Relaxed structures: P63mc CdSe(10-10) on C2/m As2Te3(001)

4 cells of CdSe(10-10) on 4 of As2Te3(001), with [1-21-3] along [010]; the film is strained by +1.1% and −4.5% in the plane and +1.9% along its normal. The learned potential PET-MAD placed the film on the substrate, for up to three pairs of terminations. DFT then relaxed up to 6 Å on each side of the interface, with the rest of the substrate held and the rest of the film rigid, and the same atoms of each slab alone.

The interface (48 As, 48 Cd, 48 Se and 72 Te atoms), relaxed in r2SCAN+rVV10:
216
Lattice="-8.0433 0 0 0 -14.6534 0 0 0 64.8" pbc="T T F"
As -6.018 -7.676 6.75
As -1.996 -7.676 6.75
As -8.029 -0.349 6.75
As -4.007 -0.349 6.75
Te -8.04 -12.551 7.597
Te -4.019 -12.551 7.597
Te -6.029 -5.224 7.597
Te -2.008 -5.224 7.597
Te -8.029 -8.746 8.187
Te -4.008 -8.746 8.187
Te -6.018 -1.419 8.187
Te -1.997 -1.419 8.187
As -6.036 -13.354 9.566
As -2.014 -13.354 9.566
As -4.025 -6.027 9.566
As -0.003 -6.027 9.566
Te -6.032 -10.848 10.663
Te -2.01 -10.848 10.663
Te -4.021 -3.521 10.663
Te 0.001 -3.521 10.663
Te -4.023 -14.357 11.319
Te -0.002 -14.357 11.319
Te -6.034 -7.03 11.319
Te -2.012 -7.03 11.319
As -4.022 -11.829 12.415
As 0 -11.829 12.415
As -6.032 -4.503 12.415
As -2.011 -4.503 12.415
Te -4.022 -9.211 13.874
Te 0 -9.211 13.874
Te -6.032 -1.884 13.874
Te -2.011 -1.884 13.874
Te -6.032 -12.734 14.346
Te -2.011 -12.734 14.346
Te -4.022 -5.407 14.346
Te 0 -5.407 14.346
As -6.032 -10.3 15.372
As -2.011 -10.3 15.372
As -4.022 -2.974 15.372
As 0 -2.974 15.372
As -4.022 -14.109 16.626
As 0 -14.109 16.626
As -6.032 -6.782 16.626
As -2.011 -6.782 16.626
Te -4.022 -11.675 17.653
Te 0 -11.675 17.653
Te -6.032 -4.349 17.653
Te -2.011 -4.349 17.653
Te -4.022 -7.872 18.124
Te 0 -7.872 18.124
Te -6.032 -0.545 18.124
Te -2.011 -0.545 18.124
As -6.032 -12.58 19.584
As -2.011 -12.58 19.584
As -4.022 -5.253 19.584
As 0 -5.253 19.584
Te -6.032 -10.048 20.669
Te -2.011 -10.048 20.669
Te -4.022 -2.721 20.669
Te 0 -2.721 20.669
Te -4.022 -13.552 21.319
Te 0 -13.552 21.319
Te -6.032 -6.225 21.319
Te -2.011 -6.225 21.319
As -4.022 -11.02 22.405
As 0 -11.02 22.405
As -6.032 -3.693 22.405
As -2.011 -3.693 22.405
Te -4.022 -8.401 23.864
Te 0 -8.401 23.864
Te -6.032 -1.075 23.864
Te -2.011 -1.075 23.864
Te -6.032 -11.924 24.336
Te -2.011 -11.924 24.336
Te -4.022 -4.597 24.336
Te 0 -4.597 24.336
As -6.032 -9.491 25.362
As -2.011 -9.491 25.362
As -4.022 -2.164 25.362
As 0 -2.164 25.362
As -4.022 -13.299 26.616
As 0 -13.299 26.616
As -6.032 -5.972 26.616
As -2.011 -5.972 26.616
Te -4.022 -10.866 27.642
Te 0 -10.866 27.642
Te -6.032 -3.539 27.642
Te -2.011 -3.539 27.642
Te -6.032 -14.389 28.114
Te -2.011 -14.389 28.114
Te -4.022 -7.062 28.114
Te 0 -7.062 28.114
As -6.032 -11.77 29.574
As -2.011 -11.77 29.574
As -4.022 -4.443 29.574
As 0 -4.443 29.574
Te -4.012 -1.919 30.63
Te -6.058 -9.254 30.685
Te -2.034 -9.258 30.688
Te -0.018 -1.929 30.75
Te -0.013 -12.761 31.309
Te -3.976 -12.716 31.324
Te -6.026 -5.409 31.29
Te -2.029 -5.415 31.31
As -3.962 -10.215 32.376
As -6.104 -2.84 32.378
As -0.026 -10.266 32.476
As -1.971 -2.939 32.474
Te -0.022 -7.528 33.553
Te -5.984 -0.171 33.567
Te -4.083 -7.471 33.778
Te -1.917 -0.252 33.891
Te -8.026 -3.794 34.321
Te -2.019 -10.978 34.435
Te -6.132 -11.077 34.46
Te -4.049 -3.741 34.585
As -1.99 -8.478 35.149
As -4.119 -1.166 35.13
As -6.09 -8.539 35.211
As -8.038 -1.414 35.419
Se -6.791 -5.97 37.201
Se -2.669 -13.209 37.273
Cd -3.288 -3.882 37.348
Se -4.466 -9.517 37.445
Cd -6.58 -11.062 37.485
Se -1.129 -2.342 37.601
Cd -0.853 -7.394 37.701
Cd -4.65 -0.08 37.815
Se -6.759 -13.401 38.669
Se -0.557 -9.793 38.7
Cd -5.181 -7.361 38.732
Se -2.836 -6.052 38.742
Cd -7.277 -3.863 38.651
Cd -1.094 -14.606 38.775
Cd -2.873 -11.113 38.785
Se -4.992 -2.463 38.804
Cd -6.087 -12.911 41.202
Se -3.842 -11.497 41.208
Cd -0.031 -9.244 41.239
Se -5.857 -7.826 41.231
Cd -2.063 -5.574 41.233
Se -7.879 -4.179 41.209
Cd -4.085 -1.942 41.227
Se -1.856 -0.513 41.23
Cd -2.062 -12.901 42.526
Cd -4.073 -9.237 42.526
Cd -6.084 -5.574 42.526
Cd -0.052 -1.911 42.526
Se -7.86 -11.507 42.565
Se -1.827 -7.844 42.565
Se -3.838 -4.18 42.565
Se -5.849 -0.517 42.565
Se -2.836 -13.332 45.015
Se -4.847 -9.669 45.015
Se -6.857 -6.005 45.015
Se -0.825 -2.342 45.015
Cd -7.084 -11.075 45.055
Cd -1.052 -7.412 45.055
Cd -3.063 -3.749 45.055
Cd -5.073 -0.085 45.055
Cd -3.068 -11.069 46.347
Cd -5.079 -7.406 46.347
Cd -7.089 -3.742 46.347
Cd -1.057 -0.079 46.347
Se -6.854 -13.339 46.386
Se -0.822 -9.675 46.386
Se -2.833 -6.012 46.386
Se -4.843 -2.349 46.386
Se -3.841 -11.5 48.837
Se -5.852 -7.837 48.837
Se -7.863 -4.174 48.837
Se -1.83 -0.51 48.837
Cd -6.079 -12.907 48.876
Cd -0.046 -9.244 48.876
Cd -2.057 -5.58 48.876
Cd -4.068 -1.917 48.876
Cd -2.062 -12.901 50.168
Se -7.86 -11.507 50.208
Cd -4.073 -9.237 50.168
Se -1.827 -7.844 50.208
Cd -6.084 -5.574 50.168
Se -3.838 -4.18 50.208
Cd -0.052 -1.911 50.168
Se -5.849 -0.517 50.208
Se -2.836 -13.332 52.658
Cd -7.084 -11.075 52.698
Se -4.847 -9.669 52.658
Cd -1.052 -7.412 52.698
Se -6.857 -6.005 52.658
Cd -3.063 -3.749 52.698
Se -0.825 -2.342 52.658
Cd -5.073 -0.085 52.698
Cd -3.012 -11.042 53.925
Cd -5.023 -7.379 53.925
Cd -7.034 -3.716 53.925
Cd -1.002 -0.052 53.925
Se -6.809 -13.311 54.07
Se -0.776 -9.647 54.07
Se -2.787 -5.984 54.07
Se -4.798 -2.321 54.07
Se -3.79 -11.467 56.424
Se -5.801 -7.804 56.424
Se -7.812 -4.14 56.424
Se -1.78 -0.477 56.424
Cd -6.06 -12.932 56.623
Cd -0.027 -9.268 56.623
Cd -2.038 -5.605 56.623
Cd -4.049 -1.942 56.623
Cd -1.596 -12.643 57.143
Cd -3.606 -8.98 57.143
Cd -5.617 -5.316 57.143
Cd -7.628 -1.653 57.143
Se -7.643 -11.414 58.051
Se -1.61 -7.75 58.051
Se -3.621 -4.087 58.051
Se -5.632 -0.423 58.051

The strained slab of P63mc CdSe(10-10) alone (48 Cd and 48 Se atoms), relaxed in r2SCAN+rVV10:
96
Lattice="-8.0433 0 0 0 -14.6534 0 0 0 34.56" pbc="T T F"
Se -2.628 -13.243 6.84
Se -4.636 -9.58 6.84
Se -6.652 -5.918 6.839
Se -0.616 -2.252 6.839
Cd -4.625 -14.467 7.755
Cd -6.633 -10.802 7.754
Cd -0.606 -7.141 7.754
Cd -2.61 -3.479 7.753
Cd -3.05 -11.095 8.265
Cd -5.065 -7.433 8.262
Cd -7.071 -3.769 8.263
Cd -1.043 -0.106 8.263
Se -6.821 -13.292 8.477
Se -0.786 -9.627 8.476
Se -2.8 -5.965 8.477
Se -4.807 -2.303 8.476
Se -3.803 -11.472 10.82
Se -5.813 -7.808 10.82
Se -7.824 -4.145 10.819
Se -1.792 -0.482 10.82
Cd -6.029 -12.881 10.973
Cd -8.039 -9.217 10.975
Cd -2.005 -5.554 10.975
Cd -4.017 -1.891 10.974
Cd -2.07 -12.901 12.195
Se -7.867 -11.507 12.235
Cd -4.081 -9.237 12.195
Se -1.835 -7.844 12.235
Cd -6.092 -5.574 12.195
Se -3.846 -4.18 12.235
Cd -0.059 -1.911 12.195
Se -5.856 -0.517 12.235
Se -2.843 -13.332 14.685
Cd -7.092 -11.075 14.725
Se -4.854 -9.669 14.685
Cd -1.059 -7.412 14.725
Se -6.865 -6.005 14.685
Cd -3.07 -3.749 14.725
Se -0.833 -2.342 14.685
Cd -5.081 -0.085 14.725
Cd -3.075 -11.069 16.017
Cd -5.086 -7.406 16.017
Cd -7.097 -3.742 16.017
Cd -1.065 -0.079 16.017
Se -6.862 -13.339 16.056
Se -0.83 -9.675 16.056
Se -2.84 -6.012 16.056
Se -4.851 -2.349 16.056
Cd -6.087 -12.907 18.546
Se -3.849 -11.5 18.507
Cd -0.054 -9.244 18.546
Se -5.86 -7.837 18.507
Cd -2.065 -5.58 18.546
Se -7.87 -4.174 18.507
Cd -4.076 -1.917 18.546
Se -1.838 -0.51 18.507
Cd -2.07 -12.901 19.838
Cd -4.081 -9.237 19.838
Cd -6.092 -5.574 19.838
Cd -0.059 -1.911 19.838
Se -7.867 -11.507 19.878
Se -1.835 -7.844 19.878
Se -3.846 -4.18 19.878
Se -5.856 -0.517 19.878
Se -2.843 -13.332 22.328
Se -4.854 -9.669 22.328
Se -6.865 -6.005 22.328
Se -0.833 -2.342 22.328
Cd -7.092 -11.075 22.368
Cd -1.059 -7.412 22.368
Cd -3.07 -3.749 22.368
Cd -5.081 -0.085 22.368
Cd -3.02 -11.042 23.595
Cd -5.031 -7.379 23.595
Cd -7.041 -3.716 23.595
Cd -1.009 -0.052 23.595
Se -6.817 -13.311 23.74
Se -0.784 -9.647 23.74
Se -2.795 -5.984 23.74
Se -4.806 -2.321 23.74
Se -3.798 -11.467 26.094
Se -5.809 -7.804 26.094
Se -7.82 -4.14 26.094
Se -1.787 -0.477 26.094
Cd -6.067 -12.932 26.293
Cd -0.035 -9.268 26.293
Cd -2.046 -5.605 26.293
Cd -4.056 -1.942 26.293
Cd -1.603 -12.643 26.813
Cd -3.614 -8.98 26.813
Cd -5.625 -5.316 26.813
Cd -7.636 -1.653 26.813
Se -7.651 -11.414 27.721
Se -1.618 -7.75 27.721
Se -3.629 -4.087 27.721
Se -5.64 -0.423 27.721
